Relaxed surfaces of Ca3Ag3Zn8 (Immm)

Miller indices refer to the conventional cell with roughly a = 4.4 Å, b = 9.4 Å, c = 13.4 Å. A slab's termination, or an adsorbate's site, needn't be the most stable one. Unless it was free, the lattice is the bulk crystal's, which may come from another functional.

A (123) slab (9 Ag, 9 Ca and 24 Zn atoms), relaxed in RPBE:
42
Lattice="8.5374 0 0 -2.8123 12.7559 0 0 0 21.8731" pbc="T T F"
Zn -0.893 5.866 7.784
Zn 4.086 9.806 7.818
Zn 1.222 1.705 8.143
Ca 6.437 2.694 8.122
Zn -0.385 8.38 8.053
Ag 1.497 10.354 8.232
Zn 3.443 12.295 8.318
Ag 3.731 0.607 8.397
Ca -1.636 11.221 8.393
Ag 3.294 3.59 8.49
Ca 2.401 7.042 8.493
Zn 5.187 5.507 8.65
Zn 5.672 8.057 8.685
Zn 0.649 4.133 8.964
Zn 8.044 0.579 9.958
Zn 0.554 9.103 10.442
Ag 5.483 1.021 10.827
Ca -0.847 6.191 10.847
Zn 0.677 11.715 10.777
Ag 4.996 4.025 10.937
Zn 2.357 5.026 10.885
Ca 3.59 10.403 10.937
Ca 2.302 1.859 11.026
Zn 7.636 3.024 10.988
Ag 4.509 7.029 11.046
Zn 6.503 9.091 11.096
Zn -1.911 11.703 11.431
Zn 1.949 7.471 11.915
Zn 0.806 3.917 12.909
Zn 4.806 2.543 13.223
Zn 1.508 12.749 13.188
Ca 7.592 1.008 13.38
Ag 6.698 4.46 13.383
Ag 6.262 7.443 13.476
Ca 0.279 9.585 13.48
Zn 3.738 8.511 13.555
Ag 5.683 10.452 13.641
Zn 0.234 6.345 13.73
Ca 3.555 5.356 13.751
Zn -0.972 12.426 13.82
Zn 2.348 2.184 14.089
Zn 3.094 11 14.055

A (123) slab with O added as an adsorbate (9 Ag, 9 Ca, 1 O and 24 Zn atoms), relaxed in RPBE with the first 22 atoms held:
43
Lattice="8.5374 0 0 -2.8123 12.7559 0 0 0 21.8731" pbc="T T F"
Zn -0.893 5.866 6.534
Zn 4.086 9.806 6.568
Zn -0.385 8.38 6.803
Zn 1.222 1.705 6.893
Ca 6.437 2.694 6.872
Ag 1.497 10.354 6.982
Ag 3.731 0.607 7.147
Ca -1.636 11.221 7.143
Zn 3.443 12.295 7.068
Ag 3.294 3.59 7.24
Ca 2.401 7.042 7.243
Zn 5.187 5.507 7.4
Zn 5.672 8.057 7.435
Zn 0.649 4.133 7.714
Zn 8.044 0.579 8.708
Zn 0.554 9.103 9.192
Zn 0.677 11.715 9.527
Ag 5.483 1.021 9.577
Zn 2.357 5.026 9.635
Ca -0.847 6.191 9.597
Ag 4.996 4.025 9.687
Ca 3.59 10.403 9.687
Ca 2.321 1.865 9.831
Zn 7.599 2.972 9.775
Ag 4.49 7.019 9.796
Zn 6.491 9.075 9.834
Zn -1.904 11.715 10.248
Zn 1.924 7.457 10.685
Zn 0.775 4.06 11.511
Zn 1.428 12.704 11.907
Zn 4.69 2.528 12.047
Ag 6.638 4.442 12.108
Ag 6.22 7.434 12.223
Ca 0.259 9.626 12.213
Zn 3.698 8.49 12.292
Ag 5.657 10.361 12.348
Ca 7.595 1.141 12.491
Ca 3.528 5.345 12.498
Zn 0.155 6.39 12.5
Zn 3.105 11.028 12.779
Zn -1.023 12.316 12.835
Zn 2.242 2.49 13.066
O 0.93 1.156 13.531

A (123) slab with O added as an adsorbate (9 Ag, 9 Ca, 1 O and 24 Zn atoms), relaxed in RPBE with the first 22 atoms held:
43
Lattice="8.5374 0 0 -2.8123 12.7559 0 0 0 21.8731" pbc="T T F"
Zn -0.893 5.866 6.534
Zn 4.086 9.806 6.568
Zn -0.385 8.38 6.803
Zn 1.222 1.705 6.893
Ca 6.437 2.694 6.872
Ag 1.497 10.354 6.982
Ag 3.731 0.607 7.147
Ca -1.636 11.221 7.143
Zn 3.443 12.295 7.068
Ag 3.294 3.59 7.24
Ca 2.401 7.042 7.243
Zn 5.187 5.507 7.4
Zn 5.672 8.057 7.435
Zn 0.649 4.133 7.714
Zn 8.044 0.579 8.708
Zn 0.554 9.103 9.192
Zn 0.677 11.715 9.527
Ag 5.483 1.021 9.577
Zn 2.357 5.026 9.635
Ca -0.847 6.191 9.597
Ag 4.996 4.025 9.687
Ca 3.59 10.403 9.687
Zn 7.627 3 9.715
Ca 2.322 1.839 9.783
Ag 4.597 6.965 9.817
Zn -1.991 9.092 9.902
Zn -1.917 11.705 10.181
Zn 2.083 7.532 10.392
Zn 0.77 3.843 11.56
Zn 1.682 12.719 11.921
Zn 4.739 2.608 12.022
Ca 7.683 1.009 12.127
Ag 6.619 4.469 12.122
Zn 3.947 8.581 12.085
Ag 6.329 7.4 12.235
Ag 5.94 10.385 12.436
Zn -0.754 12.284 12.521
Ca 3.203 5.635 12.747
Zn 0.11 6.106 12.664
Ca 0.72 9.115 12.685
Zn 3.33 11.014 12.796
Zn 2.296 2.14 12.866
O 1.657 7.169 13.196

A (123) slab (9 Ag, 9 Ca and 24 Zn atoms), relaxed in RPBE with the first 22 atoms held:
42
Lattice="8.5374 0 0 -2.8123 12.7559 0 0 0 21.8731" pbc="T T F"
Zn -0.893 5.866 6.534
Zn 4.086 9.806 6.568
Zn -0.385 8.38 6.803
Zn 1.222 1.705 6.893
Ca 6.437 2.694 6.872
Ag 1.497 10.354 6.982
Ag 3.731 0.607 7.147
Ca -1.636 11.221 7.143
Zn 3.443 12.295 7.068
Ag 3.294 3.59 7.24
Ca 2.401 7.042 7.243
Zn 5.187 5.507 7.4
Zn 5.672 8.057 7.435
Zn 0.649 4.133 7.714
Zn 8.044 0.579 8.708
Zn 0.554 9.103 9.192
Zn 0.677 11.715 9.527
Ag 5.483 1.021 9.577
Zn 2.357 5.026 9.635
Ca -0.847 6.191 9.597
Ag 4.996 4.025 9.687
Ca 3.59 10.403 9.687
Zn 7.658 3.023 9.742
Ca 2.309 1.86 9.794
Ag 4.508 7.028 9.797
Zn 6.489 9.092 9.853
Zn -1.902 11.717 10.214
Zn 1.951 7.471 10.672
Zn 0.827 3.9 11.681
Zn 1.489 12.73 11.937
Zn 4.799 2.533 11.98
Ag 6.701 4.444 12.124
Ca 7.596 1.017 12.156
Ag 6.278 7.439 12.231
Zn 3.762 8.512 12.282
Ca 0.287 9.575 12.265
Ag 5.698 10.447 12.408
Ca 3.556 5.352 12.505
Zn 0.229 6.321 12.485
Zn -0.978 12.404 12.664
Zn 3.112 11 12.803
Zn 2.354 2.16 12.89

A (123) slab with CO added as an adsorbate (9 Ag, 1 C, 9 Ca, 1 O and 24 Zn atoms), relaxed in RPBE with the first 22 atoms held:
44
Lattice="8.5374 0 0 -2.8123 12.7559 0 0 0 21.8731" pbc="T T F"
Zn -0.893 5.866 6.534
Zn 4.086 9.806 6.568
Zn -0.385 8.38 6.803
Zn 1.222 1.705 6.893
Ca 6.437 2.694 6.872
Ag 1.497 10.354 6.982
Ag 3.731 0.607 7.147
Ca -1.636 11.221 7.143
Zn 3.443 12.295 7.068
Ag 3.294 3.59 7.24
Ca 2.401 7.042 7.243
Zn 5.187 5.507 7.4
Zn 5.672 8.057 7.435
Zn 0.649 4.133 7.714
Zn 8.044 0.579 8.708
Zn 0.554 9.103 9.192
Zn 0.677 11.715 9.527
Ag 5.483 1.021 9.577
Zn 2.357 5.026 9.635
Ca -0.847 6.191 9.597
Ag 4.996 4.025 9.687
Ca 3.59 10.403 9.687
Zn 7.636 3.015 9.728
Ca 2.317 1.845 9.776
Ag 4.525 7.012 9.791
Zn 6.516 9.09 9.872
Zn -1.913 11.704 10.181
Zn 1.965 7.493 10.544
Zn 0.824 3.803 11.645
Zn 1.538 12.748 11.944
Zn 4.801 2.58 11.989
Ag 6.713 4.453 12.126
Ca 7.635 1.028 12.151
Ag 6.349 7.381 12.186
Zn 3.805 8.449 12.259
Zn 0.348 6.189 12.446
Ca 0.403 9.444 12.441
Ag 5.758 10.36 12.367
Ca 3.427 5.444 12.613
Zn -0.925 12.315 12.578
Zn 3.209 11.032 12.734
Zn 2.378 2.08 12.848
C 2.052 7.335 13.53
O 1.491 8.223 14.185

A (123) slab with CO added as an adsorbate (9 Ag, 1 C, 9 Ca, 1 O and 24 Zn atoms), relaxed in RPBE with the first 22 atoms held:
44
Lattice="8.5374 0 0 -2.8123 12.7559 0 0 0 21.8731" pbc="T T F"
Zn -0.893 5.866 6.534
Zn 4.086 9.806 6.568
Zn -0.385 8.38 6.803
Zn 1.222 1.705 6.893
Ca 6.437 2.694 6.872
Ag 1.497 10.354 6.982
Ag 3.731 0.607 7.147
Ca -1.636 11.221 7.143
Zn 3.443 12.295 7.068
Ag 3.294 3.59 7.24
Ca 2.401 7.042 7.243
Zn 5.187 5.507 7.4
Zn 5.672 8.057 7.435
Zn 0.649 4.133 7.714
Zn 8.044 0.579 8.708
Zn 0.554 9.103 9.192
Zn 0.677 11.715 9.527
Ag 5.483 1.021 9.577
Zn 2.357 5.026 9.635
Ca -0.847 6.191 9.597
Ag 4.996 4.025 9.687
Ca 3.59 10.403 9.687
Zn 7.648 3.017 9.737
Ca 2.31 1.855 9.786
Ag 4.502 7.027 9.794
Zn 6.488 9.089 9.865
Zn -1.902 11.712 10.207
Zn 1.943 7.469 10.681
Zn 0.826 3.887 11.665
Zn 1.503 12.721 11.923
Zn 4.802 2.523 11.979
Ag 6.702 4.432 12.116
Ca 7.601 0.997 12.151
Ag 6.268 7.425 12.22
Zn 3.756 8.506 12.287
Ca 0.293 9.56 12.33
Ag 5.678 10.456 12.395
Ca 3.557 5.342 12.501
Zn 0.223 6.304 12.482
Zn -0.963 12.394 12.648
Zn 3.091 10.983 12.827
Zn 2.351 2.153 12.876
C 0.623 10.005 14.892
O 0.744 10.268 16.003

A (123) slab with CO added as an adsorbate (9 Ag, 1 C, 9 Ca, 1 O and 24 Zn atoms), relaxed in RPBE with the first 22 atoms held:
44
Lattice="8.5374 0 0 -2.8123 12.7559 0 0 0 21.8731" pbc="T T F"
Zn -0.893 5.866 6.534
Zn 4.086 9.806 6.568
Zn -0.385 8.38 6.803
Zn 1.222 1.705 6.893
Ca 6.437 2.694 6.872
Ag 1.497 10.354 6.982
Ag 3.731 0.607 7.147
Ca -1.636 11.221 7.143
Zn 3.443 12.295 7.068
Ag 3.294 3.59 7.24
Ca 2.401 7.042 7.243
Zn 5.187 5.507 7.4
Zn 5.672 8.057 7.435
Zn 0.649 4.133 7.714
Zn 8.044 0.579 8.708
Zn 0.554 9.103 9.192
Zn 0.677 11.715 9.527
Ag 5.483 1.021 9.577
Zn 2.357 5.026 9.635
Ca -0.847 6.191 9.597
Ag 4.996 4.025 9.687
Ca 3.59 10.403 9.687
Zn 7.628 3.021 9.719
Ca 2.302 1.866 9.785
Ag 4.501 7.022 9.79
Zn 6.522 9.099 9.868
Zn -1.908 11.718 10.184
Zn 1.932 7.428 10.551
Zn 0.745 3.947 11.6
Zn 4.314 0.024 11.924
Zn 4.748 2.593 12.01
Ca 7.602 1.054 12.147
Ag 6.629 4.509 12.13
Ag 6.138 7.496 12.183
Zn 3.565 8.614 12.262
Ag 5.684 10.432 12.361
Zn 0.07 6.396 12.503
Ca 0.434 9.395 12.466
Ca 3.431 5.426 12.629
Zn -0.947 12.346 12.586
Zn 2.267 2.167 12.846
Zn 3.134 11.102 12.835
C 1.73 7.558 13.634
O 2.336 6.732 14.321

A (123) slab with N added as an adsorbate (9 Ag, 9 Ca, 1 N and 24 Zn atoms), relaxed in RPBE with the first 22 atoms held:
43
Lattice="8.5374 0 0 -2.8123 12.7559 0 0 0 21.8731" pbc="T T F"
Zn -0.893 5.866 6.534
Zn 4.086 9.806 6.568
Zn -0.385 8.38 6.803
Zn 1.222 1.705 6.893
Ca 6.437 2.694 6.872
Ag 1.497 10.354 6.982
Ag 3.731 0.607 7.147
Ca -1.636 11.221 7.143
Zn 3.443 12.295 7.068
Ag 3.294 3.59 7.24
Ca 2.401 7.042 7.243
Zn 5.187 5.507 7.4
Zn 5.672 8.057 7.435
Zn 0.649 4.133 7.714
Zn 8.044 0.579 8.708
Zn 0.554 9.103 9.192
Zn 0.677 11.715 9.527
Ag 5.483 1.021 9.577
Zn 2.357 5.026 9.635
Ca -0.847 6.191 9.597
Ag 4.996 4.025 9.687
Ca 3.59 10.403 9.687
Zn 7.614 3.021 9.72
Ca 2.301 1.858 9.79
Ag 4.536 7.02 9.762
Zn -1.992 9.096 9.88
Zn -1.928 11.703 10.197
Zn 2.009 7.48 10.493
Zn 0.737 3.909 11.594
Zn 4.308 0.066 11.934
Zn 4.754 2.672 12.041
Ca 7.612 1.083 12.137
Ag 6.652 4.582 12.172
Ag 6.187 7.48 12.2
Ca 0.461 9.401 12.383
Ag 5.671 10.384 12.385
Zn 3.603 8.593 12.55
Ca 3.314 5.552 12.583
Zn 0.224 6.317 12.599
N 1.873 7.489 12.609
Zn -0.962 12.334 12.593
Zn 3.149 11.173 12.837
Zn 2.276 2.165 12.851

A (123) slab with N added as an adsorbate (9 Ag, 9 Ca, 1 N and 24 Zn atoms), relaxed in RPBE with the first 22 atoms held:
43
Lattice="8.5374 0 0 -2.8123 12.7559 0 0 0 21.8731" pbc="T T F"
Zn -0.893 5.866 6.534
Zn 4.086 9.806 6.568
Zn -0.385 8.38 6.803
Zn 1.222 1.705 6.893
Ca 6.437 2.694 6.872
Ag 1.497 10.354 6.982
Ag 3.731 0.607 7.147
Ca -1.636 11.221 7.143
Zn 3.443 12.295 7.068
Ag 3.294 3.59 7.24
Ca 2.401 7.042 7.243
Zn 5.187 5.507 7.4
Zn 5.672 8.057 7.435
Zn 0.649 4.133 7.714
Zn 8.044 0.579 8.708
Zn 0.554 9.103 9.192
Zn 0.677 11.715 9.527
Ag 5.483 1.021 9.577
Zn 2.357 5.026 9.635
Ca -0.847 6.191 9.597
Ag 4.996 4.025 9.687
Ca 3.59 10.403 9.687
Ca 2.322 1.859 9.769
Zn 7.637 2.991 9.758
Ag 4.488 7.035 9.793
Zn 6.475 9.08 9.898
Zn -1.83 11.701 10.299
Zn 1.941 7.466 10.679
Zn 0.822 3.867 11.64
Zn 4.331 0.107 11.862
Zn 4.813 2.571 11.975
Ag 6.701 4.424 12.108
Ca 7.72 0.937 12.159
Ag 6.209 7.361 12.231
Zn 3.728 8.472 12.357
Ca 0.152 9.411 12.371
Ag 5.494 10.539 12.421
Ca 3.525 5.338 12.503
Zn 0.202 6.236 12.491
Zn 2.322 2.108 12.844
Zn -0.843 12.23 12.92
Zn 2.89 10.908 12.978
N 0.999 11.37 13.065
